Relaxed structures from a DFT study of an adlayer of atomic N on Ru(10-15)

They can include metastable forms and reference structures, such as a clean host or a free molecule. Learned potentials proposed many of the starting structures, and made any amorphous part.

A slab (N25Ru80), relaxed in rev-vdW-DF2 with the first 40 atoms held:
105
Lattice="12.5651 0 0 -1.1695 10.7792 0 0 0 22.5" pbc="T T F"
Ru 6.883 0.747 6
Ru 6.591 3.442 6
Ru 6.299 6.136 6
Ru 6.006 8.831 6
Ru 0.308 0.034 6.134
Ru 0.016 2.728 6.134
Ru -0.276 5.423 6.134
Ru -0.569 8.118 6.134
Ru 4.544 1.856 6.804
Ru 4.252 4.551 6.804
Ru 3.96 7.246 6.804
Ru 3.667 9.941 6.804
Ru 10.535 1.143 6.937
Ru 10.242 3.838 6.937
Ru 9.95 6.533 6.937
Ru 9.657 9.227 6.937
Ru 2.498 0.271 7.607
Ru 2.205 2.966 7.607
Ru 1.913 5.661 7.607
Ru 1.621 8.355 7.607
Ru 8.196 2.252 7.741
Ru 7.903 4.947 7.741
Ru 7.611 7.642 7.741
Ru 7.318 10.337 7.741
Ru 0.159 1.381 8.411
Ru -0.134 4.075 8.411
Ru -0.426 6.77 8.411
Ru -0.718 9.465 8.411
Ru 6.149 0.667 8.544
Ru 5.857 3.362 8.544
Ru 5.564 6.057 8.544
Ru 5.272 8.752 8.544
Ru 10.385 2.49 9.214
Ru 10.092 5.185 9.214
Ru 9.8 7.88 9.214
Ru 9.508 10.574 9.214
Ru 3.81 1.777 9.348
Ru 3.518 4.471 9.348
Ru 3.225 7.166 9.348
Ru 2.933 9.861 9.348
Ru 8.272 0.88 9.967
Ru 7.99 3.638 9.979
Ru 7.762 6.29 10.006
Ru 7.457 8.979 9.997
Ru 1.72 0.201 10.123
Ru 1.433 2.869 10.111
Ru 1.167 5.579 10.122
Ru 0.879 8.287 10.135
Ru 5.981 2.022 10.844
Ru 11.645 3.969 10.914
Ru 11.402 6.702 10.924
Ru 5.325 7.406 10.939
Ru 11.1 9.375 10.884
Ru 5.091 10.104 10.934
Ru 11.984 1.281 10.966
Ru 5.677 4.69 10.952
Ru 3.819 0.343 11.586
Ru 9.588 2.402 11.587
Ru 3.496 3.21 11.587
Ru 3.282 5.817 11.67
Ru 2.969 8.557 11.702
Ru 8.804 10.537 11.688
Ru 9.472 5.11 11.828
Ru 9.174 7.81 11.793
N 4.726 1.893 12.376
Ru 1.065 6.962 12.396
Ru 0.71 9.68 12.446
Ru 1.313 4.209 12.502
Ru 7.002 6.192 12.627
Ru 6.771 8.949 12.595
Ru 7.645 0.884 12.69
Ru 7.374 3.469 12.734
Ru 1.743 1.577 12.839
N 12.041 3.809 12.873
N 12.331 1.262 13.005
N 5.83 4.673 13.048
N 5.562 7.441 12.994
N 5.278 10.17 13.036
N 9.548 1.109 13.14
N 3.141 4.406 13.144
N 8.783 6.403 13.126
N 2.928 7.162 13.114
N 8.624 9.182 13.109
N 9.285 3.631 13.168
N 2.567 9.858 13.181
Ru 11.511 5.428 13.832
Ru 11.127 7.98 13.758
N 6.7 2.077 13.87
Ru 10.948 2.471 13.916
Ru 10.377 10.408 13.893
N -0.386 9.639 14.008
N 0.185 6.901 14.066
N 2.794 1.73 14.178
Ru 4.769 1.914 14.449
Ru 4.008 9.936 14.539
Ru 4.426 4.631 14.568
Ru 4.252 7.27 14.563
N 10.241 7.776 15.149
N 10.8 5.236 15.296
N 9.809 10.465 15.432
N 11.214 2.491 15.525
N 4.951 8.667 15.454
N 4.847 0.485 15.648
N 5.03 3.352 15.623
N 3.6 5.928 15.559

A slab (N26Ru80), relaxed in rev-vdW-DF2 with the first 40 atoms held:
106
Lattice="12.5651 0 0 -1.1695 10.7792 0 0 0 22.5" pbc="T T F"
Ru 6.883 0.747 6
Ru 6.591 3.442 6
Ru 6.299 6.136 6
Ru 6.006 8.831 6
Ru 0.308 0.034 6.134
Ru 0.016 2.728 6.134
Ru -0.276 5.423 6.134
Ru -0.569 8.118 6.134
Ru 4.544 1.856 6.804
Ru 4.252 4.551 6.804
Ru 3.96 7.246 6.804
Ru 3.667 9.941 6.804
Ru 10.535 1.143 6.937
Ru 10.242 3.838 6.937
Ru 9.95 6.533 6.937
Ru 9.657 9.227 6.937
Ru 2.498 0.271 7.607
Ru 2.205 2.966 7.607
Ru 1.913 5.661 7.607
Ru 1.621 8.355 7.607
Ru 8.196 2.252 7.741
Ru 7.903 4.947 7.741
Ru 7.611 7.642 7.741
Ru 7.318 10.337 7.741
Ru 0.159 1.381 8.411
Ru -0.134 4.075 8.411
Ru -0.426 6.77 8.411
Ru -0.718 9.465 8.411
Ru 6.149 0.667 8.544
Ru 5.857 3.362 8.544
Ru 5.564 6.057 8.544
Ru 5.272 8.752 8.544
Ru 10.385 2.49 9.214
Ru 10.092 5.185 9.214
Ru 9.8 7.88 9.214
Ru 9.508 10.574 9.214
Ru 3.81 1.777 9.348
Ru 3.518 4.471 9.348
Ru 3.225 7.166 9.348
Ru 2.933 9.861 9.348
Ru 8.278 0.875 9.962
Ru 7.982 3.635 9.968
Ru 7.724 6.29 9.975
Ru 7.461 8.992 9.996
Ru 1.714 0.206 10.129
Ru 1.417 2.862 10.113
Ru 1.161 5.575 10.115
Ru 0.876 8.277 10.14
Ru 5.988 2.021 10.851
Ru 5.704 4.75 10.92
Ru 11.387 6.696 10.913
Ru 5.368 7.353 10.898
Ru 11.09 9.368 10.887
Ru 5.112 10.095 10.943
Ru 11.975 1.287 10.998
Ru 11.607 4.003 10.989
Ru 3.825 0.342 11.593
Ru 9.568 2.411 11.577
Ru 3.492 3.191 11.587
Ru 3.309 5.783 11.63
Ru 9.361 5.097 11.722
Ru 9.137 7.794 11.739
Ru 2.967 8.569 11.678
Ru 8.817 10.529 11.706
N 4.73 1.892 12.381
Ru 0.716 9.683 12.428
Ru 1.295 4.223 12.457
Ru 1.125 6.952 12.461
Ru 6.811 8.895 12.64
Ru 7.643 0.889 12.697
Ru 1.699 1.555 12.847
Ru 7.373 3.493 12.76
N 5.625 7.388 12.946
N 12.046 3.951 13.024
N 5.843 4.693 13.01
N 5.296 10.144 13.021
N 9.537 1.128 13.131
N 12.275 1.232 13.071
N 9.301 3.659 13.136
N 3.11 4.397 13.13
N 9.062 6.396 13.079
N 3.003 7.147 13.051
N 8.698 9.158 13.12
N 2.565 9.846 13.183
Ru 7.128 6.188 13.528
Ru 11.402 7.812 13.482
N 6.71 2.076 13.881
Ru 10.88 2.536 13.909
Ru 10.38 10.221 13.919
N -0.396 9.504 13.997
N 2.77 1.711 14.17
N 0.573 7.088 14.253
Ru 4.751 1.907 14.442
Ru 4.389 4.63 14.532
Ru -0.218 5.297 14.515
Ru 4.27 7.253 14.53
Ru 4.016 9.92 14.52
N 10.892 6.536 14.687
N 7.246 6.172 15.163
N 4.962 8.658 15.429
N 10.863 2.553 15.539
N 3.57 5.928 15.522
N 9.836 10.36 15.451
N 4.857 0.473 15.628
N 5.03 3.353 15.581
N 0.422 4.623 15.864

A slab (N26Ru80), relaxed in rev-vdW-DF2 with the first 40 atoms held:
106
Lattice="12.5651 0 0 -1.1695 10.7792 0 0 0 22.5" pbc="T T F"
Ru 6.883 0.747 6
Ru 6.591 3.442 6
Ru 6.299 6.136 6
Ru 6.006 8.831 6
Ru 0.308 0.034 6.134
Ru 0.016 2.728 6.134
Ru -0.276 5.423 6.134
Ru -0.569 8.118 6.134
Ru 4.544 1.856 6.804
Ru 4.252 4.551 6.804
Ru 3.96 7.246 6.804
Ru 3.667 9.941 6.804
Ru 10.535 1.143 6.937
Ru 10.242 3.838 6.937
Ru 9.95 6.533 6.937
Ru 9.657 9.227 6.937
Ru 2.498 0.271 7.607
Ru 2.205 2.966 7.607
Ru 1.913 5.661 7.607
Ru 1.621 8.355 7.607
Ru 8.196 2.252 7.741
Ru 7.903 4.947 7.741
Ru 7.611 7.642 7.741
Ru 7.318 10.337 7.741
Ru 0.159 1.381 8.411
Ru -0.134 4.075 8.411
Ru -0.426 6.77 8.411
Ru -0.718 9.465 8.411
Ru 6.149 0.667 8.544
Ru 5.857 3.362 8.544
Ru 5.564 6.057 8.544
Ru 5.272 8.752 8.544
Ru 10.385 2.49 9.214
Ru 10.092 5.185 9.214
Ru 9.8 7.88 9.214
Ru 9.508 10.574 9.214
Ru 3.81 1.777 9.348
Ru 3.518 4.471 9.348
Ru 3.225 7.166 9.348
Ru 2.933 9.861 9.348
Ru 8.299 0.874 9.982
Ru 8.012 3.619 9.963
Ru 7.727 6.288 9.964
Ru 7.433 8.998 9.995
Ru 1.716 0.201 10.124
Ru 1.43 2.856 10.115
Ru 1.157 5.592 10.13
Ru 0.877 8.264 10.141
Ru 5.988 2.004 10.842
Ru 11.63 4.018 10.935
Ru 5.709 4.716 10.892
Ru 11.363 6.697 10.915
Ru 5.368 7.445 10.856
Ru 11.079 9.354 10.893
Ru 5.124 10.064 10.892
Ru 11.997 1.272 10.999
Ru 3.823 0.358 11.591
Ru 9.641 2.381 11.611
Ru 3.518 3.185 11.591
Ru 9.348 5.103 11.731
Ru 3.287 5.772 11.662
Ru 3.01 8.576 11.651
Ru 9.069 7.794 11.774
Ru 8.835 10.495 11.764
N 4.746 1.885 12.398
Ru 0.694 9.667 12.435
Ru 1.338 4.201 12.453
Ru 1.107 6.901 12.479
Ru 7.7 0.854 12.725
Ru 7.403 3.418 12.689
N 5.63 7.66 12.836
Ru 1.754 1.575 12.885
N 12.023 4.058 12.882
N 5.84 4.551 12.89
Ru 6.92 6.205 12.943
N 5.323 10.144 12.976
N 12.328 1.351 13.078
N 9.302 3.654 13.118
N 3.158 4.387 13.15
N 8.771 6.354 13.089
N 2.983 7.152 13.051
N 2.542 9.869 13.135
N 9.619 1.144 13.182
N 9.062 9.154 13.21
Ru 11.296 7.831 13.455
Ru 6.965 9.049 13.462
N 6.752 2.079 13.863
Ru 10.952 2.696 13.904
N 0.173 6.592 14.021
N -0.371 9.427 14.004
Ru 10.501 10.403 13.986
N 2.822 1.668 14.227
Ru 4.806 1.881 14.472
Ru 11.405 5.212 14.453
Ru 4.327 7.275 14.486
Ru 3.892 9.908 14.491
Ru 4.589 4.658 14.57
N 5.951 6.133 14.737
N 10.468 6.666 14.813
N 7.113 9.072 15.092
N 11.252 3.575 15.439
N 5.436 0.504 15.535
N 3.636 5.854 15.52
N 3.559 8.525 15.584
N 10.089 10.637 15.551
N 4.868 3.292 15.673

A slab (N26Ru80), relaxed in rev-vdW-DF2 with the first 40 atoms held:
106
Lattice="12.5651 0 0 -1.1695 10.7792 0 0 0 22.5" pbc="T T F"
Ru 6.883 0.747 6
Ru 6.591 3.442 6
Ru 6.299 6.136 6
Ru 6.006 8.831 6
Ru 0.308 0.034 6.134
Ru 0.016 2.728 6.134
Ru -0.276 5.423 6.134
Ru -0.569 8.118 6.134
Ru 4.544 1.856 6.804
Ru 4.252 4.551 6.804
Ru 3.96 7.246 6.804
Ru 3.667 9.941 6.804
Ru 10.535 1.143 6.937
Ru 10.242 3.838 6.937
Ru 9.95 6.533 6.937
Ru 9.657 9.227 6.937
Ru 2.498 0.271 7.607
Ru 2.205 2.966 7.607
Ru 1.913 5.661 7.607
Ru 1.621 8.355 7.607
Ru 8.196 2.252 7.741
Ru 7.903 4.947 7.741
Ru 7.611 7.642 7.741
Ru 7.318 10.337 7.741
Ru 0.159 1.381 8.411
Ru -0.134 4.075 8.411
Ru -0.426 6.77 8.411
Ru -0.718 9.465 8.411
Ru 6.149 0.667 8.544
Ru 5.857 3.362 8.544
Ru 5.564 6.057 8.544
Ru 5.272 8.752 8.544
Ru 10.385 2.49 9.214
Ru 10.092 5.185 9.214
Ru 9.8 7.88 9.214
Ru 9.508 10.574 9.214
Ru 3.81 1.777 9.348
Ru 3.518 4.471 9.348
Ru 3.225 7.166 9.348
Ru 2.933 9.861 9.348
Ru 8.278 0.882 9.963
Ru 8.002 3.625 9.975
Ru 7.738 6.286 9.982
Ru 7.467 8.982 9.992
Ru 1.722 0.201 10.12
Ru 1.433 2.872 10.113
Ru 1.169 5.581 10.132
Ru 0.875 8.276 10.137
Ru 5.978 2.018 10.846
Ru 11.645 3.982 10.928
Ru 5.71 4.709 10.91
Ru 11.393 6.698 10.925
Ru 5.352 7.396 10.883
Ru 11.09 9.366 10.891
Ru 5.092 10.108 10.919
Ru 11.989 1.282 10.96
Ru 3.821 0.342 11.588
Ru 9.605 2.392 11.59
Ru 3.499 3.212 11.588
Ru 3.283 5.811 11.681
Ru 2.961 8.551 11.703
Ru 8.822 10.535 11.685
Ru 9.418 5.102 11.834
Ru 9.139 7.789 11.8
N 4.713 1.896 12.39
Ru 1.076 6.954 12.411
Ru 0.711 9.669 12.429
Ru 1.335 4.211 12.506
Ru 6.793 8.979 12.583
Ru 7.661 0.867 12.695
Ru 7.414 3.404 12.739
Ru 1.74 1.569 12.822
N 12.062 3.801 12.882
N 5.828 4.508 12.915
N 5.526 7.538 12.883
N 12.338 1.249 13.001
Ru 6.927 6.171 12.951
N 5.271 10.175 13.003
N 9.568 1.099 13.144
N 8.772 6.399 13.141
N 2.951 7.151 13.125
N 8.651 9.191 13.111
N 9.314 3.607 13.175
N 3.176 4.41 13.153
N 2.567 9.844 13.178
Ru 11.492 5.415 13.826
Ru 11.119 7.967 13.755
N 6.703 2.033 13.889
Ru 10.975 2.46 13.923
Ru 10.391 10.395 13.897
N -0.378 9.615 14.006
N 0.174 6.882 14.062
N 2.777 1.735 14.169
Ru 4.735 1.886 14.457
Ru 4.001 9.937 14.531
Ru 4.602 4.621 14.569
Ru 4.327 7.255 14.587
N 5.98 6.06 14.72
N 10.245 7.764 15.155
N 10.779 5.236 15.292
N 9.832 10.455 15.441
N 11.267 2.488 15.527
N 4.926 8.722 15.489
N 4.701 0.429 15.637
N 3.714 5.923 15.611
N 4.97 3.28 15.664
